Relaxed point defects in SrSnO3 (I4/mcm)

Each is one defect in a periodic cell, named by the atoms that it adds and removes. Nearby atoms may have rearranged, and its site needn't be the most stable one. Unless it was free, the lattice is the bulk crystal's, which may come from another functional.

Sr in place of one Sn atom (O36Sn11Sr13, charge -1, atomic moments summing to 0.9 μB), loosely relaxed in r2SCAN:
60
Lattice="2.8377 -8.513 -4.1124 8.513 -2.8377 4.1124 -2.8377 -8.513 4.1124" pbc="T T T"
Sr 2.838 -8.513 -4.108
Sr 2.811 -5.728 -2.059
Sr 2.733 -11.324 -1.993
O 2.576 -8.27 -1.854
O 4.51 -9.678 -0.235
O 1.933 -15.834 -0.073
O 1.763 -4.605 -0.063
Sn 2.906 -14.127 -0.011
O 3.957 -12.421 0.011
Sn 5.684 -11.344 -0.019
O 7.365 -10.202 0.012
Sn 8.456 -8.456 0.004
O 3.999 -6.806 0.034
Sn 0.016 -5.656 0.009
Sn 5.674 -5.676 0.002
Sn 2.894 -2.896 0.002
O 1.646 -10.193 0.06
Sn 2.829 -8.498 0.081
O 6.737 -13.089 0.217
O 1.164 -13.032 0.23
O 6.784 -7.37 0.225
O 1.22 -1.909 0.298
O 1.17 -7.304 0.389
Sr 2.831 -16.99 2.028
Sr 2.856 -11.317 2.037
O 5.467 -11.149 2.028
Sr 2.86 -5.655 2.006
O -0.131 -5.372 2.044
O 5.407 -16.79 2.051
O 8.641 -14.491 2.073
O 3.014 -14.348 2.059
Sr 5.651 -14.209 2.11
Sr 8.554 -11.269 2.059
O -0.165 -11.184 2.051
O 3.046 -8.716 2.089
O 8.678 -8.684 2.066
Sr -0.046 -8.599 2.055
Sr 5.656 -8.547 2.08
O 5.497 -5.516 2.057
O 3.104 -3.074 2.065
Sr 5.683 -2.872 2.094
O 7.343 -12.558 3.735
O 7.286 -17.963 3.811
O 1.726 -12.495 3.889
O 1.776 -6.773 3.901
O 7.345 -6.836 3.885
Sn 5.681 -11.367 4.036
Sn 8.494 -14.209 4.108
O 4.513 -13.06 4.082
O 1.143 -9.661 4.105
O 6.865 -9.673 4.058
Sn 2.826 -8.52 4.135
O 4.554 -7.443 4.107
Sn 5.606 -5.736 4.128
O 6.748 -15.26 4.181
O 6.582 -4.032 4.19
O 3.998 -10.188 4.348
O 5.929 -11.592 5.972
Sr 5.777 -8.54 6.111
Sr 5.699 -14.135 6.178

Sn in place of one O atom (O35Sn13Sr12, charge +2), loosely relaxed in r2SCAN:
60
Lattice="2.8377 -8.513 -4.1124 8.513 -2.8377 4.1124 -2.8377 -8.513 4.1124" pbc="T T T"
Sn 2.413 -9.321 -2.499
Sr 3.114 -11.991 -1.995
Sr 5.693 -8.495 -2.018
O 4.45 -9.722 -0.221
O 7.301 -10.09 -0.064
O 3.97 -6.94 -0.074
Sn 0.021 -11.349 0.031
Sn 5.662 -11.332 0.021
O 1.156 -7.477 -0.04
Sn 5.647 -5.694 0.036
Sn 2.888 -14.245 0.058
O 1.143 -13.126 0.087
Sn 2.782 -2.835 0.066
O 4.024 -12.561 0.176
Sn 2.808 -8.622 0.207
O 1.674 -4.577 0.173
O 6.903 -12.922 0.339
O 6.881 -7.255 0.371
O 1.071 -1.737 0.508
O 1.597 -10.219 0.571
O 8.862 -8.682 1.947
Sr 8.114 -11.205 2.049
Sr 0.07 -8.599 2.015
O -0.094 -5.806 2.014
Sr 5.567 -2.829 2.037
O 5.228 -16.644 2.055
O 2.894 -14.373 2.106
O 8.997 -14.158 2.087
Sr 5.581 -14.131 2.067
O -0.363 -11.359 2.146
O 5.528 -11.103 2.07
Sr 5.626 -8.446 2.132
Sr 2.961 -5.733 2.085
O 5.498 -5.491 2.094
O 2.971 -3.111 2.116
Sr 0.063 -13.999 2.23
Sr 2.933 -11.377 2.244
O 3.073 -8.512 2.179
O 7.153 -17.979 3.141
O 1.574 -12.587 3.947
O 7.315 -12.538 3.903
O 7.343 -6.899 3.934
O 1.77 -6.756 3.94
Sn 5.661 -16.922 4.034
O 6.836 -15.264 3.979
O 6.863 -9.669 3.969
Sn 8.572 -8.588 4.02
O -0.9 -7.462 4.049
O 4.425 -12.94 4.095
Sn 5.662 -11.323 4.123
O 1.164 -9.724 4.139
Sn 5.697 -5.606 4.147
O 6.8 -3.9 4.103
Sn 2.823 -8.462 4.219
O 4.512 -7.249 4.204
O 4.014 -10.121 4.349
Sr 5.886 -8.214 5.932
Sr 5.629 -14.153 6.113
O 5.999 -11.573 6.106
Sn 5.695 -10.708 7.839

Sn in place of one O atom (O35Sn13Sr12, charge +4), loosely relaxed in r2SCAN:
60
Lattice="2.8377 -8.513 -4.1124 8.513 -2.8377 4.1124 -2.8377 -8.513 4.1124" pbc="T T T"
Sr 2.87 -11.336 -2.034
O 2.559 -8.625 -2.007
Sr 5.678 -8.587 -2.022
Sr 2.424 -6.19 -1.816
O 7.294 -10.138 -0.184
O 4.408 -9.845 -0.22
Sn 2.937 -14.361 -0.105
O 4.045 -6.93 -0.057
O 1.668 -15.915 -0.015
Sn 5.693 -11.399 -0.037
Sn 2.823 -8.618 0.05
O 1.699 -4.602 0.028
Sn 2.775 -2.863 -0.003
O 6.85 -13.021 0.238
O 3.935 -12.578 0.227
O 1.198 -7.359 0.187
O 6.905 -7.27 0.152
O 1.161 -1.691 0.172
O 1.667 -10.528 0.37
Sn 1.365 -12.598 1.396
Sr 8.419 -11.269 1.836
Sr 5.52 -14.244 1.936
O 5.503 -5.421 1.945
O 5.484 -16.842 2.018
O 2.86 -14.416 1.972
O 8.814 -14.304 2.033
O -0.314 -11.408 1.972
O 8.532 -8.663 2.037
Sr 2.949 -5.764 1.982
O 3.014 -3.124 2.01
O 5.783 -11.041 2.057
Sr -0.008 -8.597 2.093
O 3.108 -8.601 2.065
Sr 5.794 -8.405 2.093
O -0.277 -5.375 2.108
Sr 5.655 -2.82 2.055
Sr 3.454 -10.971 2.24
O 1.626 -12.541 3.43
O 1.724 -6.897 3.791
O 6.808 -15.295 3.919
Sn 8.267 -13.975 3.904
O 4.482 -12.907 3.901
O 7.497 -12.223 3.94
O 7.338 -6.801 3.853
O 7.365 -18.167 4.008
Sn 2.856 -14.202 4.039
O 1.218 -9.78 4.038
O 6.773 -3.944 4.014
Sn 5.664 -17.014 4.057
Sn 2.862 -8.509 4.124
O 4.514 -7.291 4.105
Sn 5.684 -5.642 4.065
Sn 8.491 -2.881 4.081
Sn 5.75 -11.281 4.168
O 6.801 -9.564 4.24
Sn 8.465 -8.485 4.16
O 4.103 -10.095 4.415
Sr 5.589 -14.186 6.096
Sr 5.589 -8.469 6.101
O 5.845 -11.604 6.163

Sn in place of one O atom (O35Sn13Sr12, charge +6), loosely relaxed in r2SCAN:
60
Lattice="2.8377 -8.513 -4.1124 8.513 -2.8377 4.1124 -2.8377 -8.513 4.1124" pbc="T T T"
Sr 2.901 -11.448 -1.991
Sn 1.522 -6.534 -1.807
O 3.25 -7.575 -1.587
O 1.695 -4.907 -0.535
O 7.326 -10.181 -0.253
O 1.343 -12.941 -0.228
O 1.663 -10.266 -0.204
O 4.475 -9.678 -0.172
O 0.961 -7.536 -0.155
O 1.636 -15.821 -0.108
Sn 2.963 -14.218 -0.078
Sn 5.688 -11.33 -0.058
O 6.969 -12.943 0.029
Sn 2.757 -8.686 0.044
Sn 8.344 -8.465 -0.023
O 6.588 -7.47 0.116
O 1.251 -1.676 0.071
O 4.119 -12.564 0.163
O 10.117 -9.756 0.35
O 9.866 -12.574 0.522
Sr 5.662 -14.17 1.887
Sr 2.884 -16.973 1.999
Sr 0.863 -13.569 1.973
Sr 8.115 -11.702 2.018
Sr 3.053 -11.244 2.039
O 2.91 -8.421 1.99
O 0.43 -5.606 2.045
O 2.736 -3.158 1.979
Sr 5.623 -2.877 2.04
O 5.815 -16.841 2.121
O 3.046 -14.316 2.089
O 8.206 -14.318 2.114
O 0.284 -11.207 2.09
O 5.702 -11.209 2.074
O 8.127 -8.835 2.096
Sr 0.082 -8.548 2.149
O 5.783 -5.556 2.093
Sr 5.622 -8.617 2.162
Sr 2.984 -5.676 2.215
Sr 8.601 -5.642 2.154
O 4.791 -13.136 4.037
O 4.543 -7.332 4.016
Sn 8.462 -14.192 4.122
O 1.712 -12.674 4.065
Sn 0.093 -11.339 4.129
O 3.979 -10.234 4.1
Sn -2.797 -8.554 4.07
O 1.708 -6.922 4.077
Sn 3.127 -14.108 4.181
Sn 5.69 -11.342 4.205
Sn 2.91 -8.526 4.167
O 7.455 -6.756 4.173
Sn 5.742 -5.689 4.177
O 7.378 -12.489 4.308
O 1.268 -9.712 4.277
Sn 8.314 -8.518 4.305
O 6.713 -9.63 4.493
O 6.957 -15.59 4.571
O 5.349 -11.469 6.242
Sr 5.522 -8.459 6.329

Sn in place of one O atom (O35Sn13Sr12, charge -2), loosely relaxed in r2SCAN:
60
Lattice="2.8377 -8.513 -4.1124 8.513 -2.8377 4.1124 -2.8377 -8.513 4.1124" pbc="T T T"
Sr 2.703 -11.53 -2.053
O 2.713 -8.215 -2.032
Sr 2.74 -5.819 -1.194
O 4.521 -9.688 -0.246
O 4.11 -12.557 -0.148
O 1.702 -10.209 -0.097
Sn 0.108 -16.937 0.021
Sn 2.927 -14.328 -0.031
Sn 5.704 -11.307 -0.023
Sn 2.855 -8.599 0.015
Sn 2.778 -2.75 0.045
O 6.903 -12.935 0.124
O 7.337 -10.076 0.065
O 1.239 -7.323 0.154
Sn 0.558 -13.585 0.34
O 6.846 -7.412 0.327
O 1.552 -4.41 0.328
O 4.12 -6.983 0.369
O 1.055 -1.716 0.377
O 8.522 -14.3 1.929
Sr 8.645 -11.243 1.915
Sr 5.564 -8.602 1.943
O 5.621 -16.727 2.013
Sr 5.683 -14.11 1.978
Sr 2.79 -11.469 2.024
O 5.381 -11.265 2.016
O 2.893 -8.916 2.049
Sr 0.072 -8.494 2.025
O -0.297 -5.772 1.95
O 5.633 -5.341 2.039
Sr 2.997 -17.056 2.126
O 8.857 -8.608 2.072
Sr 8.474 -5.532 2.149
O 3.156 -2.903 2.056
O 3.227 -14.514 2.154
O -0.342 -10.929 2.172
Sr 2.994 -5.501 2.154
O 7.12 -18.417 3.616
O 7.44 -12.319 3.794
O 6.802 -9.656 3.832
O 4.482 -7.293 3.84
O 1.778 -6.827 3.787
O 1.539 -12.654 3.88
O 7.3 -6.875 3.907
Sn 5.804 -16.899 4.127
O 6.448 -14.966 4.122
Sn 2.926 -14.23 4.143
Sn 8.366 -14.049 4.077
O 4.471 -12.923 4.114
Sn 5.694 -11.345 4.061
Sn 2.847 -8.518 4.06
Sn 8.461 -8.527 4.086
O -0.833 -7.732 4.147
Sn 5.705 -5.621 4.051
O 6.94 -3.99 4.102
O 1.254 -9.722 4.213
O 4.074 -10.124 4.346
Sr 5.573 -8.571 5.751
O 5.966 -11.44 6.121
Sr 2.865 -11.299 6.211

Sn in place of one O atom (O35Sn13Sr12, charge -4), loosely relaxed in r2SCAN:
60
Lattice="2.8377 -8.513 -4.1124 8.513 -2.8377 4.1124 -2.8377 -8.513 4.1124" pbc="T T T"
Sn 2.106 -7.575 -2.177
Sr 2.743 -11.204 -1.966
O 7.199 -10.241 -0.271
O 1.647 -4.51 -0.279
O 4.433 -9.745 -0.248
Sn 2.869 -14.217 -0.075
O 1.237 -12.938 -0.014
Sn 5.571 -11.404 -0.035
Sn 0.005 -11.25 -0.004
Sn 8.782 -8.765 0.025
Sn 5.754 -5.731 0.028
O 6.747 -13.127 0.121
Sn 2.786 -8.455 0.127
O 6.968 -7.336 0.065
Sn 0.005 -5.723 0.126
Sn 2.774 -2.833 0.065
O 1.714 -10.255 0.223
O 3.998 -12.575 0.346
O 1.221 -1.617 0.348
O 4.169 -6.902 0.445
O 1.255 -7.175 0.793
Sr 7.997 -11.584 1.759
Sr 5.629 -8.522 1.915
O 5.538 -16.735 2.02
O 2.812 -14.452 2.024
O 8.502 -14.162 2.043
Sr 5.578 -2.932 2.024
Sr 2.936 -17.011 2.131
Sr 5.607 -14.311 2.088
O -0.038 -11.176 2.111
O 5.603 -11.061 2.092
O 2.992 -8.822 2.148
Sr 0.004 -8.701 2.063
Sr 8.479 -6.048 2.052
Sr 2.805 -5.69 2.062
O 5.842 -5.552 2.054
O 0.19 -5.129 2.102
O 2.777 -3.211 2.053
Sr 0.497 -13.567 2.153
Sr 2.97 -11.303 2.173
O 7.985 -8.637 2.331
O -1.118 -7.269 3.575
O 4.504 -12.997 3.85
O 7.422 -12.401 3.907
O 1.688 -12.533 4.029
O 4.603 -7.419 4.012
O 1.722 -6.857 3.961
O 6.683 -3.99 4.021
O 6.946 -15.303 4.142
Sn 5.687 -5.699 4.079
Sn 5.694 -11.352 4.216
O 3.952 -10.298 4.246
Sn 2.884 -8.55 4.166
O 1.17 -9.717 4.289
O 7.386 -6.779 4.26
O 6.862 -9.752 4.639
O 5.944 -12.135 6.086
Sr 5.816 -8.248 6.179
O 4.493 -9.992 6.957
Sn 5.668 -11.362 7.921

Sn in place of one O atom (O35Sn13Sr12, charge +3, atomic moments summing to 0.8 μB), loosely relaxed in r2SCAN:
60
Lattice="2.8377 -8.513 -4.1124 8.513 -2.8377 4.1124 -2.8377 -8.513 4.1124" pbc="T T T"
Sn 2.224 -9.466 -2.296
Sr 5.705 -8.496 -2
O 4.271 -9.832 -0.409
O 7.22 -10.018 -0.082
O 4.013 -6.945 -0.087
Sn 5.637 -11.313 0.002
O 1.18 -7.431 -0.007
Sn 5.652 -5.674 0.013
Sn 2.766 -2.83 0.028
O 1.74 -15.929 0.087
Sn 2.849 -14.267 0.064
O 1.226 -12.99 0.095
O 4.104 -12.657 0.15
Sn 0.04 -11.283 0.052
O 1.667 -4.572 0.187
O 6.948 -12.875 0.322
Sn 2.839 -8.562 0.274
O 6.935 -7.214 0.317
O 0.965 -1.651 0.484
O 1.56 -10.107 0.652
Sr 5.591 -14.157 2.026
Sr 8.054 -11.095 2.01
O 5.483 -11.012 2.03
O 8.813 -8.603 1.965
O -0.167 -5.833 2.044
Sr 5.517 -2.803 2.037
O 5.314 -16.74 2.052
O 2.922 -14.372 2.092
O 9.211 -13.934 2.077
O -0.411 -11.37 2.123
Sr 0.09 -8.512 2.063
Sr 2.987 -5.712 2.123
O 5.515 -5.514 2.085
Sr 0.364 -3.535 2.101
O 2.956 -3.087 2.084
Sr 0.053 -14.042 2.155
Sr 2.929 -11.418 2.198
O 3.216 -8.496 2.209
Sr 5.714 -8.362 2.17
O 7.25 -18.116 3.463
O 6.954 -15.321 3.846
O 7.281 -12.568 3.757
O 1.561 -12.586 3.924
O 1.668 -6.879 3.874
O 7.336 -6.885 3.941
Sn 5.698 -16.933 4.032
O 4.424 -12.93 4.043
O 6.864 -9.676 3.974
Sn 8.555 -8.577 4.045
Sn 5.66 -11.327 4.079
O 1.146 -9.723 4.111
Sn 5.725 -5.589 4.136
O 6.823 -3.851 4.051
Sn 2.845 -8.488 4.211
O 4.497 -7.183 4.319
O 4.048 -10.115 4.438
Sr 5.612 -14.222 6.035
O 6.08 -11.66 6.029
Sr 5.793 -8.283 6.067
Sn 5.693 -11.081 7.827

Sn in place of one O atom (O35Sn13Sr12, charge +5, atomic moments summing to 0.7 μB), loosely relaxed in r2SCAN:
60
Lattice="2.8377 -8.513 -4.1124 8.513 -2.8377 4.1124 -2.8377 -8.513 4.1124" pbc="T T T"
Sr 2.893 -11.412 -1.962
O 3.08 -7.849 -1.94
Sn 1.516 -6.534 -1.886
O 1.717 -4.925 -0.589
O 7.308 -10.173 -0.293
O 1.644 -15.788 -0.183
O 1.359 -12.912 -0.205
O 1.663 -10.165 -0.196
O 4.489 -9.695 -0.163
O 0.98 -7.49 -0.182
Sn 2.973 -14.216 -0.079
Sn 5.695 -11.346 -0.053
Sn 8.356 -8.463 -0.044
Sn 0.051 -0.031 0.023
O 6.952 -12.963 0.052
Sn 2.831 -8.581 0.051
O 6.633 -7.467 0.131
O 1.244 -1.69 0.101
O 4.103 -12.55 0.209
O 10.055 -9.74 0.244
O 9.819 -12.575 0.462
Sr 5.644 -14.145 1.93
Sr 2.875 -16.971 2.024
Sr 0.873 -13.534 2.003
Sr 8.132 -11.714 2.043
O 0.451 -5.571 2.04
O 2.716 -3.203 1.989
O 5.832 -16.776 2.114
O 3.018 -14.366 2.086
O 8.217 -14.323 2.127
O 0.301 -11.177 2.1
Sr 3.047 -11.19 2.053
O 5.712 -11.209 2.096
O 8.114 -8.856 2.084
O 2.844 -8.559 2.066
Sr 0.088 -8.548 2.121
O 5.795 -5.544 2.12
Sr 5.676 -2.907 2.077
Sr 5.627 -8.628 2.15
Sr 2.997 -5.705 2.202
Sr 8.583 -5.631 2.155
O 4.566 -7.348 4
Sn 8.497 -14.175 4.134
O 4.709 -13.127 4.059
O 1.743 -12.585 4.055
O 1.743 -6.884 4.075
Sn 3.046 -14.146 4.201
Sn 5.676 -11.354 4.228
Sn 0.101 -11.314 4.151
O 3.986 -10.229 4.164
Sn 2.907 -8.519 4.183
O 7.469 -6.766 4.188
Sn 5.742 -5.701 4.187
O 7.349 -12.517 4.299
O 1.243 -9.676 4.334
Sn 8.344 -8.525 4.292
O 6.745 -9.655 4.508
O 6.993 -15.597 4.605
O 5.403 -11.496 6.276
Sr 5.549 -8.473 6.337

Sn in place of one O atom (O35Sn13Sr12, charge -1, atomic moments summing to 0.6 μB), loosely relaxed in r2SCAN:
60
Lattice="2.8377 -8.513 -4.1124 8.513 -2.8377 4.1124 -2.8377 -8.513 4.1124" pbc="T T T"
Sr 2.742 -11.493 -2.057
O 2.733 -8.224 -2.032
Sr 2.73 -5.826 -1.174
O 4.532 -9.686 -0.23
O 4.115 -12.554 -0.138
O 1.704 -10.204 -0.09
Sn 0.09 -16.963 0.006
Sn 2.952 -14.321 -0.05
Sn 5.714 -11.309 -0.016
Sn 2.856 -8.597 0.025
Sn 5.756 -5.708 0.041
Sn 2.796 -2.766 0.047
O 7.37 -10.101 0.069
O 6.897 -12.951 0.154
O 1.232 -7.312 0.168
O 6.834 -7.407 0.312
O 1.549 -4.416 0.338
O 1.068 -1.722 0.326
Sn 0.57 -13.588 0.373
O 4.113 -6.979 0.374
O 8.565 -14.325 1.943
O 5.572 -16.748 2.006
Sr 5.652 -14.129 1.98
Sr 2.819 -11.451 2.031
O 5.4 -11.254 2.02
Sr 8.641 -11.239 1.953
Sr 5.563 -8.591 1.968
Sr 0.056 -8.521 2.028
O -0.327 -5.73 1.966
O 5.634 -5.332 2.049
Sr 2.954 -17.051 2.094
O 2.895 -8.91 2.054
O 8.854 -8.597 2.07
O 3.154 -2.903 2.062
O 3.155 -14.492 2.151
O -0.301 -11.009 2.158
Sr 2.999 -5.505 2.166
O 7.206 -18.325 3.604
O 7.428 -12.324 3.809
O 1.776 -6.838 3.785
O 1.539 -12.66 3.868
O 6.81 -9.657 3.854
O 4.477 -7.284 3.863
O 7.297 -6.864 3.892
Sn 5.764 -16.92 4.116
O 6.489 -15.029 4.073
Sn 8.38 -14.029 4.059
O 4.485 -12.943 4.088
Sn 5.687 -11.341 4.063
Sn 2.842 -8.521 4.063
Sn 8.457 -8.517 4.096
O -0.88 -7.702 4.112
Sn 5.707 -5.611 4.063
O 6.909 -3.956 4.121
O 1.237 -9.713 4.186
O 4.076 -10.117 4.347
Sr 5.571 -8.554 5.732
O 5.944 -11.477 6.115
Sr 5.657 -14.083 6.22
Sr 2.876 -11.279 6.221

Sn in place of one Sr atom (O36Sn13Sr11, charge +2), loosely relaxed in r2SCAN:
60
Lattice="2.8377 -8.513 -4.1124 8.513 -2.8377 4.1124 -2.8377 -8.513 4.1124" pbc="T T T"
O 2.47 -8.155 -2.062
Sn 2.53 -5.974 -2.087
Sr 2.796 -11.392 -2.02
O 3.841 -6.694 -0.45
O 1.821 -4.668 -0.415
O 4.458 -9.666 -0.306
O 7.335 -10.206 -0.112
O 3.858 -12.477 0.038
Sn 5.611 -11.384 -0.044
O 1.673 -10.266 -0.029
Sn 2.786 -8.535 -0.013
Sn 8.483 -8.509 -0.006
Sn -0.004 -5.702 0.022
Sn 0.001 -0.021 -0.002
O 1.703 -15.93 0.107
Sn 2.812 -14.222 0.098
Sn -0.043 -11.386 0.087
O 6.856 -13.014 0.226
O 6.773 -7.407 0.249
O 1.125 -1.721 0.234
O 1.197 -7.306 0.359
O 0.939 -13.248 0.78
Sr 8.377 -11.428 1.969
O 5.522 -11.187 2.014
O 3.066 -8.618 2.015
Sr 2.846 -5.732 2.018
O 5.414 -5.634 2.022
O 2.836 -3.171 2.011
Sr 5.593 -2.936 1.979
Sr 2.941 -16.995 2.074
O 5.645 -16.854 2.075
O 8.673 -14.479 2.121
O 3.226 -14.401 2.082
Sr 5.722 -14.2 2.126
Sr 2.864 -11.305 2.078
O -0.175 -10.971 2.08
O 8.871 -8.84 2.052
Sr 5.624 -8.568 2.11
O -0.24 -5.466 2.111
Sr -0.029 -8.48 2.152
O 7.3 -12.559 3.873
O 1.651 -6.865 3.863
O 7.401 -6.852 3.881
O 1.739 -12.452 3.965
O 6.85 -9.687 4.046
O 7.499 -18.037 4.115
Sn 2.823 -14.189 4.066
Sn 0.009 -11.37 4.069
Sn 5.669 -11.364 4.098
Sn 2.838 -8.502 4.114
O 4.538 -7.379 4.105
Sn 5.673 -5.711 4.107
O 6.815 -4 4.082
O 6.759 -15.322 4.241
O 4.503 -13.025 4.193
O 1.179 -9.682 4.2
O 4.018 -10.169 4.28
Sr 5.636 -8.566 6.073
Sr 5.695 -14.097 6.17
O 5.818 -11.391 6.185

Sn in place of one Sr atom (O36Sn13Sr11, charge +1, atomic moments summing to 0.9 μB), loosely relaxed in r2SCAN:
60
Lattice="2.8377 -8.513 -4.1124 8.513 -2.8377 4.1124 -2.8377 -8.513 4.1124" pbc="T T T"
O 2.531 -8.199 -2.059
Sn 2.567 -5.94 -2.076
Sr 2.802 -11.402 -2.025
O 4.474 -9.676 -0.269
O 3.898 -6.775 -0.236
O 1.738 -4.612 -0.231
O 1.679 -10.243 -0.051
O 7.337 -10.204 -0.089
O 3.917 -12.494 0.021
Sn -0.026 -11.376 0.049
Sn 5.631 -11.375 -0.028
Sn 2.798 -8.538 0.004
Sn 8.49 -8.511 -0.006
O 1.7 -15.922 0.071
Sn 2.814 -14.21 0.061
O 6.862 -13.006 0.249
O 1.128 -1.715 0.231
O 6.788 -7.398 0.251
O 1.176 -7.333 0.326
O 1.055 -13.131 0.452
Sr 8.423 -11.415 1.974
O 5.5 -11.186 2.035
O 3.023 -8.682 2.045
Sr 2.828 -5.711 2.001
O 5.414 -5.601 2.042
O 2.883 -3.136 2.033
Sr 5.588 -2.931 2.004
Sr 2.905 -16.983 2.077
O 5.587 -16.818 2.072
O 3.165 -14.373 2.077
O 8.675 -14.437 2.082
Sr 5.697 -14.189 2.122
Sr 2.841 -11.343 2.051
O -0.144 -11.019 2.073
O 8.815 -8.811 2.055
Sr 5.611 -8.563 2.105
Sr -0.014 -8.503 2.147
O -0.215 -5.474 2.085
O 7.305 -12.556 3.857
O 1.641 -6.87 3.851
O 7.366 -6.862 3.867
O 7.424 -18.113 4.023
O 1.727 -12.465 3.964
Sn 2.818 -14.194 4.091
Sn 0.003 -11.373 4.088
Sn 5.665 -11.364 4.109
O 6.825 -9.677 4.068
Sn 2.828 -8.514 4.124
Sn 8.496 -8.542 4.132
O 4.522 -7.383 4.107
Sn 5.667 -5.707 4.105
O 6.821 -4.004 4.073
Sn 8.513 -2.857 4.104
O 6.773 -15.322 4.2
O 4.507 -13.039 4.198
O 1.159 -9.681 4.217
O 4.007 -10.18 4.326
Sr 5.653 -8.536 6.112
Sr 5.717 -14.125 6.176
O 5.861 -11.444 6.176
